Relaxed structures: Pm-3m BaZrO3(100) on Fd-3m ZnGa2O4(100)

2 cells of BaZrO3(100) on 1 of ZnGa2O4(100), with [01-1] along [011]; the film is strained by −0.8% and −0.8% in the plane and +0.6% along its normal. The learned potential PET-MAD placed the film on the substrate, for up to three pairs of terminations. DFT then relaxed up to 6 Å on each side of the interface, with the rest of the substrate held and the rest of the film rigid, and the same atoms of each slab alone.

The interface (10 Ba, 18 Ga, 66 O, 9 Zn and 10 Zr atoms), relaxed in r2SCAN+rVV10:
113
Lattice="5.8848 0 0 0 5.8848 0 0 0 53.76" pbc="T T F"
O 1.332 3.342 6.806
O 4.409 5.254 7.194
Ga 5.814 4.226 7.278
Zn 2.412 2.984 8.274
Ga 4.343 5.882 8.995
O 5.83 1.241 9.123
O 2.846 1.336 9.212
O 0.041 4.487 9.21
O 2.821 4.586 9.349
Ga 1.335 0.024 9.44
Zn 5.871 2.815 10.276
O 4.246 0.009 11.155
O 1.597 0.03 11.318
Ga 2.969 1.47 11.307
Ga 2.954 4.426 11.308
O 1.618 2.926 11.392
O 4.271 2.94 11.391
Zn 5.804 0 12.352
O 2.942 1.605 13.287
O 2.942 4.279 13.287
Ga 1.471 2.942 13.382
Ga 4.414 2.942 13.382
O 0 1.605 13.477
O 0 4.279 13.477
Zn 2.942 0 14.422
O 1.337 2.942 15.367
O 4.548 2.942 15.367
Ga 0 1.471 15.462
Ga 0 4.414 15.462
O 1.337 0 15.557
O 4.548 0 15.557
Zn 2.942 2.942 16.503
O 0 1.337 17.448
O 0 4.548 17.448
Ga 1.471 0 17.543
Ga 4.414 0 17.543
O 2.942 1.337 17.638
O 2.942 4.548 17.638
Zn 0 2.942 18.583
O 1.605 0 19.529
O 4.279 0 19.529
Ga 2.942 1.471 19.623
Ga 2.942 4.414 19.623
O 1.605 2.942 19.718
O 4.279 2.942 19.718
Zn 5.883 5.816 20.654
O 2.948 1.614 21.622
O 2.942 4.276 21.618
O 5.882 1.599 21.689
Ga 1.461 2.961 21.692
Ga 4.424 2.967 21.689
O 0.004 4.253 21.831
Zn 2.991 5.863 22.776
Ga 5.867 1.333 23.569
O 1.29 2.845 23.661
O 4.573 2.862 23.72
O 4.626 5.848 23.814
O 1.36 0.017 23.939
Ga 5.849 4.373 23.982
Zn 2.926 2.418 24.577
O 0.378 4.395 25.823
O 2.813 1.225 25.957
Ga 1.596 5.763 25.974
O 1.641 5.669 27.829
Zr 3.155 1.345 28.107
Zr 0.091 4.163 28.066
O 4.532 2.786 28.158
O 4.58 5.722 28.21
O 1.591 2.746 28.265
O 2.996 1.185 30.146
Ba 0.164 1.27 30.125
O 0.214 4.33 30.123
Ba 3.068 4.25 30.119
O 4.6 2.713 32.17
Zr 0.142 4.238 32.244
Zr 3.077 1.286 32.255
O 1.66 2.814 32.258
O 4.5 5.652 32.274
O 1.554 5.757 32.296
Ba 0.136 1.292 34.347
O 3.079 1.292 34.347
O 0.136 4.234 34.347
Ba 3.079 4.234 34.347
Zr 3.079 1.292 36.457
O 1.607 2.763 36.457
O 4.55 2.763 36.457
Zr 0.136 4.234 36.457
O 1.607 5.705 36.457
O 4.55 5.705 36.457
Ba 0.136 1.292 38.568
O 3.079 1.292 38.568
O 0.136 4.234 38.568
Ba 3.079 4.234 38.568
Zr 3.079 1.292 40.678
O 1.607 2.763 40.678
O 4.55 2.763 40.678
Zr 0.136 4.234 40.678
O 1.607 5.705 40.678
O 4.55 5.705 40.678
Ba 0.139 1.292 42.755
O 3.08 1.29 42.774
O 0.138 4.233 42.774
Ba 3.081 4.235 42.755
Zr 3.08 1.292 44.931
O 1.602 2.758 44.906
O 4.549 2.761 44.908
Zr 0.138 4.234 44.931
O 1.606 5.703 44.908
O 4.545 5.7 44.906
Ba 0.144 1.296 46.844
Ba 3.087 4.239 46.844
O 3.074 1.284 46.981
O 0.132 4.226 46.981

The strained slab of Pm-3m BaZrO3(100) alone (10 Ba, 30 O and 10 Zr atoms), relaxed in r2SCAN+rVV10:
50
Lattice="5.8848 0 0 0 5.8848 0 0 0 32" pbc="T T F"
Zr 3.068 1.315 6.598
O 1.59 2.777 6.566
O 4.534 2.793 6.566
Zr 0.126 4.258 6.598
O 1.607 5.72 6.565
O 4.55 5.737 6.569
Ba 0.125 1.316 8.512
Ba 3.068 4.258 8.511
O 3.068 1.315 8.588
O 0.128 4.256 8.588
Zr 3.068 1.316 10.718
O 4.612 2.715 10.709
O 1.669 2.858 10.711
Zr 0.126 4.258 10.718
O 4.47 5.659 10.709
O 1.528 5.799 10.71
Ba 0.127 1.317 12.804
O 3.069 1.317 12.804
O 0.127 4.259 12.804
Ba 3.069 4.259 12.804
Zr 3.069 1.317 14.914
O 1.598 2.788 14.914
O 4.54 2.788 14.914
Zr 0.127 4.259 14.914
O 1.598 5.73 14.914
O 4.54 5.73 14.914
Ba 0.127 1.317 17.024
O 3.069 1.317 17.024
O 0.127 4.259 17.024
Ba 3.069 4.259 17.024
Zr 3.069 1.317 19.134
O 1.598 2.788 19.134
O 4.54 2.788 19.134
Zr 0.127 4.259 19.134
O 1.598 5.73 19.134
O 4.54 5.73 19.134
Ba 0.129 1.318 21.212
O 3.07 1.316 21.231
O 0.128 4.258 21.231
Ba 3.071 4.26 21.212
Zr 3.07 1.317 23.388
O 1.593 2.783 23.362
O 4.539 2.786 23.364
Zr 0.128 4.259 23.388
O 1.597 5.729 23.364
O 4.535 5.725 23.362
Ba 0.135 1.322 25.301
Ba 3.077 4.264 25.301
O 3.064 1.309 25.437
O 0.122 4.252 25.437

The interface (10 Ba, 18 Ga, 66 O, 9 Zn and 10 Zr atoms), relaxed in r2SCAN+rVV10:
113
Lattice="5.8848 0 0 0 5.8848 0 0 0 53.76" pbc="T T F"
O 1.43 2.676 7.019
O 4.224 3.878 7.038
Ga 5.842 3.439 7.381
Zn 2.922 2.997 8.074
O 0.058 4.543 9.127
O 5.827 1.24 9.176
O 2.95 1.308 9.3
Ga 4.431 5.833 9.325
Ga 1.42 0.058 9.379
O 2.896 4.616 9.382
Zn 0.006 2.873 10.305
O 1.605 0.027 11.312
Ga 2.963 1.48 11.337
O 4.273 5.873 11.284
O 1.61 2.937 11.434
O 4.279 2.945 11.431
Ga 2.927 4.418 11.355
Zn 5.872 0.001 12.42
O 2.942 1.605 13.332
O 2.942 4.279 13.332
Ga 1.471 2.942 13.427
Ga 4.414 2.942 13.427
O 0 1.605 13.522
O 0 4.279 13.522
Zn 2.942 0 14.467
O 1.337 2.942 15.413
O 4.548 2.942 15.413
Ga 0 1.471 15.508
Ga 0 4.414 15.508
O 1.337 0 15.602
O 4.548 0 15.602
Zn 2.942 2.942 16.548
O 0 1.337 17.493
O 0 4.548 17.493
Ga 1.471 0 17.588
Ga 4.414 0 17.588
O 2.942 1.337 17.683
O 2.942 4.548 17.683
Zn 0 2.942 18.628
O 1.605 0 19.574
O 4.279 0 19.574
Ga 2.942 1.471 19.669
Ga 2.942 4.414 19.669
O 1.605 2.942 19.764
O 4.279 2.942 19.764
Zn 5.878 0.021 20.68
O 2.942 1.599 21.677
Ga 4.405 2.918 21.746
Ga 1.475 2.962 21.725
O 2.948 4.287 21.672
O 0.023 1.619 21.802
O 5.86 4.276 21.757
Zn 2.981 5.881 22.9
O 1.281 3.008 23.669
Ga 5.826 4.49 23.674
O 4.67 0.077 23.845
Ga 0.076 1.45 23.77
O 4.597 2.943 23.78
O 1.317 5.805 24.056
Zn 2.932 2.99 24.845
O 1.914 1.742 25.85
O 3.242 4.584 25.862
Ga 1.887 5.784 26.104
O 0.279 5.827 27.132
Zr 4.367 4.754 27.693
Zr 1.449 2.044 27.843
O 5.641 3.116 27.798
O 2.906 0.377 27.926
O 2.836 3.373 28.254
O 4.569 4.983 29.785
O 1.203 1.689 29.869
Ba 4.337 1.879 29.882
Ba 1.427 4.888 29.882
O 2.889 3.356 31.84
O 2.884 0.408 31.935
Zr 4.379 4.842 31.932
Zr 1.399 1.882 31.96
O 5.827 3.357 31.974
O 5.825 0.412 32.086
O 1.419 1.884 34.047
Ba 4.361 1.884 34.047
Ba 1.419 4.826 34.047
O 4.361 4.826 34.047
O 2.89 0.412 36.157
O 5.832 0.412 36.157
Zr 1.419 1.884 36.157
O 2.89 3.355 36.157
O 5.832 3.355 36.157
Zr 4.361 4.826 36.157
O 1.419 1.884 38.267
Ba 4.361 1.884 38.267
Ba 1.419 4.826 38.267
O 4.361 4.826 38.267
O 2.89 0.412 40.377
O 5.832 0.412 40.377
Zr 1.419 1.884 40.377
O 2.89 3.355 40.377
O 5.832 3.355 40.377
Zr 4.361 4.826 40.377
O 1.42 1.883 42.474
Ba 4.364 1.885 42.455
Ba 1.421 4.827 42.455
O 4.363 4.825 42.474
O 2.885 0.408 44.605
O 5.831 0.411 44.607
Zr 1.42 1.884 44.631
O 5.827 3.35 44.605
O 2.889 3.353 44.607
Zr 4.363 4.826 44.631
Ba 4.369 1.889 46.544
Ba 1.427 4.831 46.544
O 1.414 1.876 46.68
O 4.357 4.819 46.68

The interface (10 Ba, 18 Ga, 66 O, 9 Zn and 10 Zr atoms), relaxed in r2SCAN+rVV10:
113
Lattice="5.8848 0 0 0 5.8848 0 0 0 53.76" pbc="T T F"
O 1.43 2.676 7.053
O 4.224 3.878 7.073
Ga 5.842 3.439 7.416
Zn 2.922 2.997 8.109
O 5.827 1.24 9.211
O 0.058 4.543 9.162
O 2.95 1.308 9.335
Ga 1.42 0.058 9.414
O 2.896 4.616 9.417
Ga 4.431 5.833 9.36
Zn 0.006 2.873 10.34
O 1.605 0.027 11.347
O 4.273 5.873 11.319
Ga 2.963 1.48 11.372
Ga 2.927 4.418 11.39
O 1.61 2.937 11.469
O 4.279 2.945 11.466
Zn 5.872 0.001 12.455
O 2.942 1.605 13.367
O 2.942 4.279 13.367
Ga 1.471 2.942 13.462
Ga 4.414 2.942 13.462
O 0 1.605 13.557
O 0 4.279 13.557
Zn 2.942 0 14.502
O 1.337 2.942 15.447
O 4.548 2.942 15.447
Ga 0 1.471 15.542
Ga 0 4.414 15.542
O 1.337 0 15.637
O 4.548 0 15.637
Zn 2.942 2.942 16.583
O 0 1.337 17.528
O 0 4.548 17.528
Ga 1.471 0 17.623
Ga 4.414 0 17.623
O 2.942 1.337 17.718
O 2.942 4.548 17.718
Zn 0 2.942 18.663
O 1.605 0 19.609
O 4.279 0 19.609
Ga 2.942 1.471 19.704
Ga 2.942 4.414 19.704
O 1.605 2.942 19.799
O 4.279 2.942 19.799
Zn 0 0 20.706
O 2.942 1.594 21.713
O 2.943 4.291 21.713
O 0.024 1.611 21.808
Ga 1.492 2.943 21.786
Ga 4.409 2.942 21.761
O 0.023 4.273 21.808
Zn 2.957 0 22.96
Ga 5.857 1.43 23.732
O 4.602 2.943 23.728
Ga 5.856 4.454 23.732
O 1.264 2.942 23.789
O 4.65 0 23.888
O 1.275 -0.001 24.135
Zn 3.02 2.942 24.909
O 2.981 1.475 26.031
O 2.989 4.411 26.03
Ga 2.002 5.883 26.032
O 1.23 5.88 27.699
Ba 4.551 0.009 27.871
Ba 1.673 2.944 27.945
O 4.949 2.929 27.925
O 3.096 1.462 29.793
O 3.124 4.442 29.788
Zr 4.62 2.94 29.87
Zr 1.619 5.881 29.984
O 0.175 1.433 30.096
O 0.209 4.408 30.096
O 1.757 5.88 32.032
Ba 1.662 2.935 32.065
O 4.517 2.938 32.06
Ba 4.588 5.878 32.056
O 0.186 1.465 34.151
O 3.128 1.465 34.151
Zr 4.6 2.936 34.151
O 0.186 4.408 34.151
O 3.128 4.408 34.151
Zr 1.657 5.879 34.151
Ba 1.657 2.936 36.261
O 4.6 2.936 36.261
O 1.657 5.879 36.261
Ba 4.6 5.879 36.261
O 0.186 1.465 38.371
O 3.128 1.465 38.371
Zr 4.6 2.936 38.371
O 0.186 4.408 38.371
O 3.128 4.408 38.371
Zr 1.657 5.879 38.371
Ba 1.657 2.936 40.481
O 4.6 2.936 40.481
O 1.657 5.879 40.481
Ba 4.6 5.879 40.481
O 0.187 1.466 42.573
O 3.132 1.461 42.575
Zr 4.596 2.935 42.568
O 0.189 4.404 42.575
O 3.129 4.408 42.573
Zr 1.653 5.878 42.568
O 4.603 2.934 44.693
O 1.66 5.877 44.693
Ba 1.657 2.937 44.758
Ba 4.599 5.879 44.758
O 0.189 1.461 46.717
O 3.132 1.461 46.72
Zr 4.6 2.934 46.686
O 0.189 4.404 46.72
O 3.131 4.404 46.717
Zr 1.657 5.877 46.686

The strained slab of Pm-3m BaZrO3(100) alone (10 Ba, 30 O and 10 Zr atoms), relaxed in r2SCAN+rVV10:
50
Lattice="5.8848 0 0 0 5.8848 0 0 0 32" pbc="T T F"
O 4.641 2.933 6.564
O 1.616 5.863 6.564
Ba 4.613 0.009 6.661
Ba 1.637 2.957 6.661
O 2.935 1.658 8.62
Zr 4.598 2.94 8.612
O 3.32 4.601 8.624
Zr 1.655 5.882 8.612
O 5.876 1.272 8.653
O 0.379 4.214 8.657
Ba 1.656 2.934 10.803
O 4.589 2.935 10.763
O 1.666 5.88 10.763
Ba 4.598 5.877 10.803
O 0.185 1.464 12.87
O 3.127 1.464 12.87
Zr 4.598 2.935 12.87
O 0.185 4.406 12.87
O 3.127 4.406 12.87
Zr 1.656 5.877 12.87
Ba 1.656 2.935 14.98
O 4.598 2.935 14.98
O 1.656 5.877 14.98
Ba 4.598 5.877 14.98
O 0.185 1.464 17.091
O 3.127 1.464 17.091
Zr 4.598 2.935 17.091
O 0.185 4.406 17.091
O 3.127 4.406 17.091
Zr 1.656 5.877 17.091
Ba 1.656 2.935 19.201
O 4.598 2.935 19.201
O 1.656 5.877 19.201
Ba 4.598 5.877 19.201
O 0.186 1.464 21.293
O 3.13 1.46 21.295
Zr 4.595 2.934 21.288
O 0.188 4.402 21.295
O 3.128 4.406 21.293
Zr 1.652 5.876 21.288
O 4.602 2.933 23.413
O 1.659 5.875 23.413
Ba 1.655 2.935 23.477
Ba 4.598 5.877 23.477
O 0.188 1.46 25.436
O 3.13 1.46 25.44
Zr 4.599 2.933 25.406
O 0.188 4.402 25.44
O 3.13 4.402 25.436
Zr 1.656 5.875 25.406
